Relaxed point defects in Nb3Al (Pm-3n)

Each is one defect in a periodic cell, named by the atoms that it adds and removes. Nearby atoms may have rearranged, and its site needn't be the most stable one. Unless it was free, the lattice is the bulk crystal's, which may come from another functional.

One interstitial O atom (Al4Nb12O), relaxed in r2SCAN with the lattice free:
17
Lattice="-5.2282 -0.146 -5.1927 0.0963 5.1378 -5.143 5.1971 -5.1562 -0.1147" pbc="T T T"
Nb 1.298 -0.054 -7.877
Nb -1.268 -0.198 -7.694
Al -2.545 2.485 -7.696
Nb 0.095 -2.716 -6.5
Nb 0.154 2.468 -6.444
Nb -2.444 -1.472 -5.223
Nb 2.684 -1.316 -5.238
Al 0.091 -0.071 -5.206
Al -0.011 4.926 -5.244
Nb -2.457 1.208 -5.105
Nb 2.605 1.27 -5.124
O 0.784 -4.128 -4.686
Nb -0.097 -2.49 -3.811
Nb 0.07 2.518 -3.828
Nb 1.382 -0.029 -2.678
Al 2.721 -2.597 -2.592
Nb -1.288 -0.038 -2.583
